Relaxed structures: I4/mcm W5Si3(110) on P21/c HfO2(10-1)

2 cells of W5Si3(110) on 2 of HfO2(10-1), with [001] along [010]; the film is strained by +5.0% and −1.2% in the plane and −1.1% along its normal. The learned potential PET-MAD placed the film on the substrate, for up to three pairs of terminations. DFT then relaxed up to 6 Å on each side of the interface, with the rest of the substrate held and the rest of the film rigid, and the same atoms of each slab alone.

The interface (40 Hf, 80 O, 24 Si and 40 W atoms), relaxed in r2SCAN+rVV10:
184
Lattice="5.1704 0 0 0 13.4022 0 0 0 48" pbc="T T F"
O 4.761 5.865 7.206
O 4.761 12.566 7.206
Hf 4.998 0.942 8.143
O 3.947 2.889 8.113
Hf 4.998 7.643 8.143
O 3.947 9.59 8.113
O 1.231 2.549 8.327
O 1.231 9.25 8.327
Hf 0.091 4.399 8.521
Hf 0.091 11.1 8.521
O 0.968 6.367 9.165
O 0.968 13.069 9.165
O 3.497 0.722 9.373
O 3.497 7.423 9.373
Hf 2.743 2.687 9.812
Hf 2.743 9.388 9.812
O 3.851 4.677 10.016
O 3.851 11.378 10.016
O 1.332 4.205 10.354
O 1.332 10.906 10.354
Hf 2.378 6.146 10.566
Hf 2.378 12.847 10.566
O 1.713 1.393 11.094
O 1.713 8.094 11.094
O 4.292 2.514 11.287
O 4.292 9.215 11.287
Hf 4.954 4.398 11.931
Hf 4.954 11.099 11.931
O 3.93 6.389 12.083
O 3.93 13.091 12.083
O 1.254 5.922 12.352
O 1.254 12.623 12.352
Hf 0.209 1.22 12.458
Hf 0.209 7.921 12.458
O 0.848 3.136 13.122
O 0.848 9.838 13.122
O 3.433 4.235 13.285
O 3.433 10.936 13.285
Hf 2.799 6.173 13.92
Hf 2.799 12.874 13.92
O 3.837 1.446 14.06
O 3.837 8.147 14.06
O 1.334 0.967 14.322
O 1.334 7.668 14.322
Hf 2.371 2.941 14.462
Hf 2.371 9.642 14.462
O 1.737 4.879 15.097
O 1.737 11.58 15.097
O 4.323 5.977 15.26
O 4.323 12.678 15.26
Hf 4.956 1.214 15.894
Hf 4.956 7.915 15.894
O 3.919 3.188 16.034
O 3.919 9.889 16.034
O 1.252 2.709 16.297
O 1.252 9.41 16.297
Hf 0.214 4.683 16.437
Hf 0.214 11.384 16.437
O 0.848 6.621 17.071
O 0.848 13.322 17.071
O 3.433 1.018 17.234
O 3.433 7.72 17.234
Hf 2.799 2.956 17.868
Hf 2.799 9.657 17.868
O 3.837 4.93 18.009
O 3.837 11.631 18.009
O 1.334 4.452 18.271
O 1.334 11.153 18.271
Hf 2.371 6.426 18.411
Hf 2.371 13.127 18.411
O 1.737 1.662 19.046
O 1.737 8.363 19.046
O 4.323 2.761 19.209
O 4.323 9.462 19.209
Hf 4.956 4.698 19.843
Hf 4.956 11.399 19.843
O 3.919 6.673 19.983
O 3.919 13.374 19.983
O 1.252 6.194 20.246
O 1.252 12.895 20.246
Hf 0.214 1.467 20.386
Hf 0.214 8.168 20.386
O 0.848 3.404 21.02
O 0.848 10.105 21.02
O 3.433 4.503 21.183
O 3.433 11.204 21.183
Hf 2.78 6.44 21.825
Hf 2.808 13.137 21.834
O 3.86 1.735 21.99
O 3.83 8.393 21.961
O 1.355 1.241 22.203
O 1.312 7.933 22.229
Hf 2.368 9.922 22.347
Hf 2.361 3.203 22.363
O 1.639 5.112 22.909
O 1.76 11.855 23.004
O 4.369 12.949 23.142
O 4.154 6.282 23.329
Hf 4.99 1.476 23.805
Hf 4.936 8.178 23.83
O 3.928 10.095 23.91
O 3.923 3.516 24.002
O 1.288 2.923 24.232
O 1.264 9.723 24.192
Hf 0.248 4.973 24.357
Hf 0.192 11.664 24.388
O 0.96 6.882 24.829
O 0.932 0.186 24.96
O 3.546 1.315 25.191
O 3.621 8.058 25.436
Hf 2.759 9.965 25.711
O 3.755 11.852 25.69
Hf 2.851 3.292 25.788
O 1.469 4.752 25.945
O 3.912 5.177 26.221
Hf 2.444 13.294 26.24
Hf 2.316 6.674 26.32
O 1.282 11.435 26.29
O 1.414 8.633 26.57
O 2.302 1.683 27.261
W 3.986 4.86 28.313
Si 3.82 10.22 28.328
W 1.185 11.595 28.411
W 3.861 2.349 28.461
Si 1.039 3.676 28.52
W 1.275 8.725 28.457
W 1.153 1.061 29.075
W 1.431 6.058 29.216
W 3.978 12.551 29.322
W 3.986 7.888 29.375
W 2.636 3.44 30.634
Si 4.101 1.268 30.66
Si 3.759 5.749 30.656
W 2.589 10.192 30.662
W 0.013 10.31 30.663
Si 1.524 12.537 30.668
W 0.061 3.608 30.837
Si 1.177 7.99 30.789
W 1.267 1.205 32.029
W 1.344 5.85 32.027
W 3.918 7.855 32.037
W 3.854 12.605 32.027
Si 3.88 10.234 32.909
W 3.856 2.149 33.012
Si 1.498 3.529 32.954
W 3.897 4.922 33.037
W 1.283 11.609 33.01
W 1.328 8.886 33.06
Si 0.016 0.185 34.039
Si 2.603 0.184 34.038
Si 0.017 6.885 34.038
Si 2.602 6.887 34.039
W 1.309 2.183 35.032
W 1.31 4.889 35.033
W 3.895 8.884 35.032
W 3.895 11.59 35.033
Si 3.894 3.537 35.155
Si 1.309 10.239 35.155
W 3.896 1.175 36.042
W 3.896 5.897 36.041
W 1.311 7.877 36.042
W 1.311 12.598 36.041
Si 1.305 1.278 37.403
W 0.02 3.538 37.359
W 2.599 3.536 37.355
Si 1.313 5.795 37.403
Si 3.89 7.979 37.403
W 0.014 10.237 37.355
W 2.605 10.239 37.359
Si 3.898 12.496 37.403
W 3.892 1.224 38.777
W 3.896 5.849 38.774
W 1.307 7.925 38.777
W 1.311 12.55 38.774
W 1.312 2.172 39.708
Si 3.884 3.536 39.735
W 1.3 4.905 39.708
W 3.897 8.873 39.708
Si 1.299 10.238 39.735
W 3.886 11.607 39.708
Si 0.01 0.185 40.781
Si 2.595 0.189 40.789
Si 0.01 6.89 40.789
Si 2.595 6.886 40.781

The strained slab of I4/mcm W5Si3(110) alone (24 Si and 40 W atoms), relaxed in r2SCAN+rVV10:
64
Lattice="5.1704 0 0 0 13.4022 0 0 0 25.6" pbc="T T F"
Si 1.192 3.498 6.505
Si 3.777 10.199 6.505
W 3.78 2.217 6.782
W 3.777 4.775 6.783
W 1.194 8.919 6.782
W 1.192 11.476 6.783
W 1.192 1.141 7.564
W 1.195 5.855 7.564
W 3.778 7.842 7.564
W 3.78 12.556 7.564
W 2.474 3.498 8.935
W 5.084 3.497 8.936
W 2.498 10.198 8.936
W 5.059 10.199 8.935
Si 3.775 1.222 8.963
Si 3.782 5.773 8.963
Si 1.19 7.923 8.963
Si 1.196 12.474 8.963
W 1.193 1.151 10.294
W 1.193 5.843 10.294
W 3.779 7.852 10.294
W 3.779 12.544 10.294
Si 1.193 3.497 11.194
Si 3.779 10.198 11.194
W 3.778 2.132 11.284
W 3.778 4.862 11.282
W 1.193 8.833 11.284
W 1.193 11.563 11.282
Si 2.486 0.145 12.306
Si 5.071 0.146 12.306
Si 2.485 6.848 12.306
Si 5.072 6.846 12.306
W 1.193 2.144 13.3
W 1.194 4.85 13.301
W 3.778 8.845 13.3
W 3.779 11.551 13.301
Si 3.778 3.498 13.422
Si 1.193 10.199 13.422
W 3.78 1.136 14.309
W 3.78 5.858 14.308
W 1.195 7.838 14.309
W 1.195 12.559 14.308
W 2.483 3.497 15.622
W 5.074 3.499 15.627
W 2.489 10.2 15.627
W 5.068 10.198 15.622
Si 1.189 1.239 15.67
Si 1.197 5.756 15.67
Si 3.774 7.94 15.67
Si 3.782 12.457 15.67
W 3.776 1.185 17.044
W 3.78 5.809 17.041
W 1.191 7.886 17.044
W 1.194 12.511 17.041
W 1.196 2.133 17.976
Si 3.768 3.497 18.002
W 1.184 4.866 17.976
W 3.781 8.834 17.976
Si 1.182 10.198 18.002
W 3.769 11.567 17.976
Si 5.064 0.146 19.048
Si 2.479 6.847 19.048
Si 2.479 0.15 19.056
Si 5.064 6.851 19.056

The interface (40 Hf, 80 O, 24 Si and 40 W atoms), relaxed in r2SCAN+rVV10:
184
Lattice="5.1704 0 0 0 13.4022 0 0 0 48" pbc="T T F"
O 4.761 5.865 7.074
O 4.761 12.566 7.074
Hf 4.998 0.942 8.011
O 3.947 2.889 7.982
Hf 4.998 7.643 8.011
O 3.947 9.59 7.982
O 1.231 2.549 8.195
O 1.231 9.25 8.195
Hf 0.091 4.399 8.39
Hf 0.091 11.1 8.39
O 0.968 6.367 9.033
O 0.968 13.069 9.033
O 3.497 0.722 9.241
O 3.497 7.423 9.241
Hf 2.743 2.687 9.681
Hf 2.743 9.388 9.681
O 3.851 4.677 9.884
O 3.851 11.378 9.884
O 1.332 4.205 10.222
O 1.332 10.906 10.222
Hf 2.378 6.146 10.434
Hf 2.378 12.847 10.434
O 1.713 1.393 10.962
O 1.713 8.094 10.962
O 4.292 2.514 11.155
O 4.292 9.215 11.155
Hf 4.954 4.398 11.799
Hf 4.954 11.099 11.799
O 3.93 6.389 11.951
O 3.93 13.091 11.951
O 1.254 5.922 12.22
O 1.254 12.623 12.22
Hf 0.209 1.22 12.326
Hf 0.209 7.921 12.326
O 0.848 3.136 12.991
O 0.848 9.838 12.991
O 3.433 4.235 13.153
O 3.433 10.936 13.153
Hf 2.799 6.173 13.788
Hf 2.799 12.874 13.788
O 3.837 1.446 13.928
O 3.837 8.147 13.928
O 1.334 0.967 14.191
O 1.334 7.668 14.191
Hf 2.371 2.941 14.331
Hf 2.371 9.642 14.331
O 1.737 4.879 14.965
O 1.737 11.58 14.965
O 4.323 5.977 15.128
O 4.323 12.678 15.128
Hf 4.956 1.214 15.762
Hf 4.956 7.915 15.762
O 3.919 3.188 15.902
O 3.919 9.889 15.902
O 1.252 2.709 16.165
O 1.252 9.41 16.165
Hf 0.214 4.683 16.305
Hf 0.214 11.384 16.305
O 0.848 6.621 16.94
O 0.848 13.322 16.94
O 3.433 1.018 17.102
O 3.433 7.72 17.102
Hf 2.799 2.956 17.737
Hf 2.799 9.657 17.737
O 3.837 4.93 17.877
O 3.837 11.631 17.877
O 1.334 4.452 18.139
O 1.334 11.153 18.139
Hf 2.371 6.426 18.28
Hf 2.371 13.127 18.28
O 1.737 1.662 18.914
O 1.737 8.363 18.914
O 4.323 2.761 19.077
O 4.323 9.462 19.077
Hf 4.956 4.698 19.711
Hf 4.956 11.399 19.711
O 3.919 6.673 19.851
O 3.919 13.374 19.851
O 1.252 6.194 20.114
O 1.252 12.895 20.114
Hf 0.214 1.467 20.254
Hf 0.214 8.168 20.254
O 0.848 3.404 20.889
O 0.848 10.105 20.889
O 3.433 4.503 21.051
O 3.433 11.204 21.051
Hf 2.792 6.436 21.682
Hf 2.794 13.141 21.699
O 3.824 8.41 21.798
O 3.849 1.728 21.856
O 1.34 1.234 22.083
O 1.328 7.944 22.099
Hf 2.371 3.204 22.24
Hf 2.374 9.93 22.233
O 1.69 5.14 22.831
O 1.717 11.835 22.852
O 4.313 12.97 23.049
O 4.237 6.267 23.099
Hf 4.949 8.212 23.624
Hf 4.989 1.471 23.702
O 3.946 10.131 23.757
O 3.926 3.461 23.875
O 1.299 2.919 24.092
O 1.29 9.681 24.147
Hf 0.225 4.948 24.222
Hf 0.17 11.668 24.237
O 0.939 0.171 24.841
O 0.795 6.946 24.823
O 3.548 1.307 25.135
O 3.511 8.069 25.063
O 3.706 11.805 25.612
Hf 2.797 3.232 25.716
Hf 2.764 9.943 25.666
O 1.467 4.741 25.814
O 3.926 5.178 25.9
Hf 2.376 6.644 25.985
O 1.199 11.351 26.068
Hf 2.471 13.332 26.185
O 1.854 1.888 26.974
O 2.158 8.483 27.114
Si 3.944 5.1 27.71
Si 1.008 11.652 27.791
Si 2.628 1.751 28.555
W 4.874 0.297 28.723
Si 4.899 8.388 28.747
W 4.87 3.047 28.769
W 2.513 6.963 28.753
W 2.472 9.746 28.789
W 0.104 6.068 29.537
W 2.556 12.77 29.524
W 2.384 4.085 29.626
W 4.83 10.732 29.583
W 1.215 1.671 30.852
Si 5.145 3.976 31.005
W 3.74 8.36 31.043
W 1.147 8.477 30.996
Si 2.489 10.704 31.046
Si 5.055 12.848 31
W 3.755 1.745 31.062
Si 2.417 6.16 31.055
W 2.496 4.032 32.349
W 5.08 6.06 32.347
W 5.035 10.757 32.348
W 2.484 12.785 32.345
Si 2.318 1.705 33.233
W 5.063 0.354 33.349
W 2.478 7.055 33.349
Si 5.081 8.409 33.251
W 5.07 3.061 33.353
W 2.485 9.762 33.353
Si 1.189 5.058 34.346
Si 3.775 5.06 34.345
Si 1.19 11.761 34.345
Si 3.774 11.759 34.346
W 2.482 0.355 35.34
W 2.482 3.061 35.339
W 5.068 7.056 35.34
W 5.067 9.762 35.339
Si 5.066 1.706 35.461
Si 2.481 8.407 35.461
W 5.075 4.058 36.35
W 2.478 6.057 36.348
W 2.49 10.759 36.35
W 5.063 12.758 36.348
W 1.181 1.739 37.682
W 3.783 1.675 37.68
Si 2.474 3.977 37.678
Si 5.076 6.14 37.679
W 1.198 8.376 37.68
W 3.766 8.44 37.682
Si 5.059 10.678 37.678
Si 2.49 12.841 37.679
W 4.908 4.053 39.113
W 2.647 6.062 39.114
W 2.323 10.755 39.113
W 0.062 12.763 39.114
W 2.499 0.352 39.939
W 2.473 3.058 39.938
W 5.085 7.053 39.939
W 5.058 9.759 39.938
Si 5.066 1.707 40.063
Si 2.481 8.408 40.063
Si 1.192 5.057 40.929
Si 3.777 11.758 40.929

The strained slab of I4/mcm W5Si3(110) alone (24 Si and 40 W atoms), relaxed in r2SCAN+rVV10:
64
Lattice="5.1704 0 0 0 13.4022 0 0 0 26.88" pbc="T T F"
Si 3.783 5.038 6.882
Si 1.197 11.739 6.882
Si 2.494 1.687 7.683
Si 5.079 8.388 7.683
W 5.082 0.319 7.878
W 5.069 3.056 7.879
W 2.497 7.02 7.878
W 2.484 9.757 7.879
W 2.313 4.053 8.687
W 0.082 6.021 8.688
W 4.898 10.754 8.687
W 2.667 12.723 8.688
W 1.213 1.651 10.069
W 3.768 1.722 10.07
Si 5.076 3.947 10.122
Si 2.491 6.127 10.12
W 1.183 8.424 10.07
W 3.798 8.352 10.069
Si 2.491 10.648 10.122
Si 5.077 12.828 10.12
W 2.484 4.027 11.437
W 5.084 6.047 11.437
W 5.069 10.729 11.437
W 2.498 12.749 11.437
Si 2.489 1.687 12.327
Si 5.074 8.388 12.327
W 5.073 0.334 12.439
W 5.079 3.04 12.443
W 2.487 7.035 12.439
W 2.494 9.741 12.443
Si 1.198 5.038 13.436
Si 3.784 5.039 13.435
Si 1.199 11.74 13.435
Si 3.783 11.739 13.436
W 2.492 0.334 14.43
W 2.491 3.04 14.429
W 5.077 7.035 14.43
W 5.076 9.741 14.429
Si 5.076 1.686 14.552
Si 2.491 8.387 14.552
W 5.084 4.038 15.44
W 2.487 6.037 15.438
W 2.499 10.739 15.44
W 5.073 12.738 15.438
W 1.19 1.718 16.773
W 3.793 1.654 16.77
Si 2.483 3.956 16.769
Si 5.085 6.119 16.769
W 1.208 8.355 16.77
W 3.775 8.419 16.773
Si 5.068 10.657 16.769
Si 2.5 12.82 16.769
W 4.917 4.033 18.203
W 2.657 6.041 18.204
W 2.332 10.734 18.203
W 0.072 12.742 18.204
W 2.509 0.331 19.029
W 2.483 3.037 19.028
W 5.094 7.032 19.029
W 5.068 9.738 19.028
Si 5.075 1.686 19.153
Si 2.49 8.387 19.153
Si 1.202 5.036 20.02
Si 3.787 11.737 20.02

The interface (40 Hf, 80 O, 24 Si and 40 W atoms), relaxed in r2SCAN+rVV10:
184
Lattice="5.1704 0 0 0 13.4022 0 0 0 48" pbc="T T F"
O 4.761 5.865 7.184
O 4.761 12.566 7.184
Hf 4.998 0.942 8.12
O 3.947 2.889 8.091
Hf 4.998 7.643 8.12
O 3.947 9.59 8.091
O 1.231 2.549 8.304
O 1.231 9.25 8.304
Hf 0.091 4.399 8.499
Hf 0.091 11.1 8.499
O 0.968 6.367 9.143
O 0.968 13.069 9.143
O 3.497 0.722 9.351
O 3.497 7.423 9.351
Hf 2.743 2.687 9.79
Hf 2.743 9.388 9.79
O 3.851 4.677 9.994
O 3.851 11.378 9.994
O 1.332 4.205 10.331
O 1.332 10.906 10.331
Hf 2.378 6.146 10.544
Hf 2.378 12.847 10.544
O 1.713 1.393 11.071
O 1.713 8.094 11.071
O 4.292 2.514 11.264
O 4.292 9.215 11.264
Hf 4.954 4.398 11.908
Hf 4.954 11.099 11.908
O 3.93 6.389 12.06
O 3.93 13.091 12.06
O 1.254 5.922 12.329
O 1.254 12.623 12.329
Hf 0.209 1.22 12.436
Hf 0.209 7.921 12.436
O 0.848 3.136 13.1
O 0.848 9.838 13.1
O 3.433 4.235 13.263
O 3.433 10.936 13.263
Hf 2.799 6.173 13.897
Hf 2.799 12.874 13.897
O 3.837 1.446 14.037
O 3.837 8.147 14.037
O 1.334 0.967 14.3
O 1.334 7.668 14.3
Hf 2.371 2.941 14.44
Hf 2.371 9.642 14.44
O 1.737 4.879 15.075
O 1.737 11.58 15.075
O 4.323 5.977 15.237
O 4.323 12.678 15.237
Hf 4.956 1.214 15.872
Hf 4.956 7.915 15.872
O 3.919 3.188 16.012
O 3.919 9.889 16.012
O 1.252 2.709 16.274
O 1.252 9.41 16.274
Hf 0.214 4.683 16.415
Hf 0.214 11.384 16.415
O 0.848 6.621 17.049
O 0.848 13.322 17.049
O 3.433 1.018 17.212
O 3.433 7.72 17.212
Hf 2.799 2.956 17.846
Hf 2.799 9.657 17.846
O 3.837 4.93 17.986
O 3.837 11.631 17.986
O 1.334 4.452 18.249
O 1.334 11.153 18.249
Hf 2.371 6.426 18.389
Hf 2.371 13.127 18.389
O 1.737 1.662 19.023
O 1.737 8.363 19.023
O 4.323 2.761 19.186
O 4.323 9.462 19.186
Hf 4.956 4.698 19.821
Hf 4.956 11.399 19.821
O 3.919 6.673 19.961
O 3.919 13.374 19.961
O 1.252 6.194 20.223
O 1.252 12.895 20.223
Hf 0.214 1.467 20.363
Hf 0.214 8.168 20.363
O 0.848 3.404 20.998
O 0.848 10.105 20.998
O 3.433 4.503 21.161
O 3.433 11.204 21.161
Hf 2.799 6.433 21.813
Hf 2.795 13.134 21.812
O 3.841 8.406 21.95
O 3.841 1.716 21.951
O 1.333 1.24 22.202
O 1.331 7.933 22.203
Hf 2.364 3.219 22.331
Hf 2.367 9.912 22.319
O 1.725 5.131 22.969
O 1.725 11.832 22.96
O 4.299 6.258 23.197
O 4.299 12.966 23.187
Hf 4.961 1.476 23.78
Hf 4.966 8.162 23.795
O 3.946 3.426 23.927
O 3.944 10.115 23.911
O 1.292 2.966 24.211
O 1.288 9.671 24.177
Hf 0.225 4.962 24.4
Hf 0.211 11.653 24.381
O 0.968 0.193 24.874
O 0.947 6.891 24.913
O 3.55 1.298 25.271
O 3.534 8.005 25.284
Hf 2.797 3.322 25.705
Hf 2.774 10.008 25.67
O 3.824 5.174 25.834
O 3.807 11.865 25.807
O 1.391 4.74 26.127
O 1.377 11.451 26.1
Hf 2.385 13.298 26.219
Hf 2.409 6.603 26.268
O 1.63 1.906 26.847
O 1.465 8.703 26.755
Si 3.992 2.509 28.318
Si 3.954 9.177 28.282
Si 1.343 2.34 28.413
Si 1.364 9.026 28.364
Si 0.149 5.806 29.34
Si 2.571 12.511 29.26
W 2.643 4.457 29.416
W 0.121 11.126 29.443
W 5.116 0.412 29.471
W 2.756 7.097 29.451
W 2.665 1.414 30.34
W 0.074 3.499 30.321
W 0.056 8.109 30.327
W 2.661 10.181 30.294
Si 0.209 1.369 31.715
Si 2.779 3.535 31.713
W 1.363 5.763 31.72
W 3.969 5.831 31.697
Si 2.539 8.071 31.71
Si 5.095 10.232 31.718
W 1.375 12.458 31.682
W 3.918 12.534 31.665
W 2.651 1.449 33.08
W 0.056 3.455 33.075
W 0.074 8.146 33.077
W 2.669 10.148 33.069
Si 0.07 5.8 33.937
Si 2.655 12.501 33.937
W 0.067 0.451 34.056
W 2.659 4.445 34.06
W 2.652 7.152 34.056
W 0.074 11.146 34.06
Si 1.364 2.446 35.052
Si 3.948 2.448 35.053
Si 1.363 9.149 35.053
Si 3.949 9.148 35.052
W 2.658 0.447 36.046
W 0.071 4.45 36.044
W 0.073 7.148 36.046
W 2.656 11.152 36.044
Si 2.655 5.799 36.151
Si 0.07 12.5 36.151
W 0.073 1.448 37.063
W 2.658 3.449 37.066
W 2.658 8.149 37.063
W 0.073 10.15 37.066
Si 2.665 1.371 38.366
Si 0.07 3.525 38.363
W 1.387 5.798 38.406
W 3.934 5.801 38.406
Si 0.079 8.072 38.366
Si 2.655 10.226 38.363
W 1.349 12.502 38.406
W 3.972 12.499 38.406
W 2.656 3.486 39.748
W 0.071 10.187 39.748
W 0.076 1.415 39.75
W 2.661 8.116 39.75
W 2.656 0.36 40.56
W 0.075 4.533 40.561
W 0.07 7.061 40.56
W 2.661 11.234 40.561
Si 2.655 5.801 40.815
Si 0.069 12.502 40.815

The strained slab of I4/mcm W5Si3(110) alone (24 Si and 40 W atoms), relaxed in r2SCAN+rVV10:
64
Lattice="5.1704 0 0 0 13.4022 0 0 0 25.6" pbc="T T F"
Si 1.393 2.413 6.614
Si 3.978 2.413 6.613
Si 1.393 9.114 6.614
Si 3.978 9.114 6.613
Si 0.102 5.764 7.543
Si 2.686 12.465 7.543
W 0.099 0.426 7.643
W 2.685 4.4 7.643
W 2.685 7.127 7.643
W 0.101 11.101 7.643
W 2.686 1.381 8.613
W 0.1 3.446 8.614
W 0.1 8.082 8.613
W 2.686 10.147 8.614
Si 0.103 1.306 9.949
W 1.377 5.764 9.93
W 3.995 5.764 9.929
Si 2.686 8.008 9.949
W 1.41 12.464 9.929
W 3.962 12.465 9.93
Si 2.686 3.521 9.951
Si 0.099 10.222 9.951
W 2.685 1.421 11.307
W 0.101 3.405 11.307
W 0.1 8.122 11.307
W 2.687 10.107 11.307
Si 0.1 5.764 12.179
Si 2.685 12.465 12.179
W 0.097 0.415 12.298
W 2.689 4.41 12.303
W 2.682 7.116 12.298
W 0.104 11.111 12.303
Si 1.394 2.411 13.295
Si 3.978 2.412 13.295
Si 1.393 9.113 13.295
Si 3.979 9.112 13.295
W 2.688 0.411 14.288
W 0.1 4.415 14.287
W 0.102 7.112 14.288
W 2.686 11.116 14.287
Si 2.685 5.763 14.393
Si 0.1 12.464 14.393
W 0.103 1.412 15.306
W 2.688 3.413 15.309
W 2.688 8.114 15.306
W 0.103 10.114 15.309
Si 2.694 1.336 16.608
Si 0.1 3.49 16.605
W 1.416 5.762 16.649
W 3.964 5.766 16.649
Si 0.109 8.037 16.608
Si 2.685 10.191 16.605
W 1.379 12.467 16.649
W 4.002 12.463 16.649
W 0.106 1.379 17.993
W 2.686 3.451 17.991
W 2.691 8.08 17.993
W 0.101 10.152 17.991
W 2.685 0.324 18.803
W 0.105 4.497 18.803
W 0.1 7.026 18.803
W 2.69 11.198 18.803
Si 2.684 5.765 19.057
Si 0.099 12.466 19.057
